Relaxed structures: Fm-3m ErAs(100) on Fm-3m PaAs(100)

1 cell of ErAs(100) on 1 of PaAs(100), with [01-1] along [011]; the film is strained by +0.5% and +0.5% in the plane and +0.1% along its normal. The learned potential PET-MAD placed the film on the substrate, for up to three pairs of terminations. DFT then relaxed up to 6 Å on each side of the interface, with the rest of the substrate held and the rest of the film rigid, and the same atoms of each slab alone.

The interface (9 As, 5 Er and 4 Pa atoms), relaxed in r2SCAN+rVV10:
18
Lattice="4.0782 0 0 0 4.0782 0 0 0 38.4" pbc="T T F"
As 0.005 4.049 7.533
Pa 2.049 2.017 7.903
Pa 0.011 0 10.534
As 2.045 2.04 10.643
As 0.007 0.003 13.425
Pa 2.045 2.042 13.484
Pa 0.003 0.007 16.319
As 2.043 2.046 16.412
As 0.002 0.007 19.199
Er 2.041 2.046 19.267
Er 0.002 0.006 22.095
As 2.041 2.045 22.075
As 0.001 0.006 24.937
Er 2.04 2.045 24.937
As 2.037 2.047 27.824
Er 4.077 0.008 27.856
Er 2.037 2.05 30.655
As 4.077 0.01 30.8

The strained slab of Fm-3m ErAs(100) alone (5 As and 5 Er atoms), relaxed in r2SCAN+rVV10:
10
Lattice="4.0782 0 0 0 4.0782 0 0 0 25.6" pbc="T T F"
As 4.078 0.004 7.014
Er 2.038 2.044 7.178
Er 0 0.004 9.922
As 2.039 2.043 9.955
As 0.001 0.004 12.8
Er 2.04 2.043 12.8
Er 4.077 0.006 15.719
As 2.036 2.045 15.687
Er 2.036 2.048 18.518
As 4.077 0.008 18.663
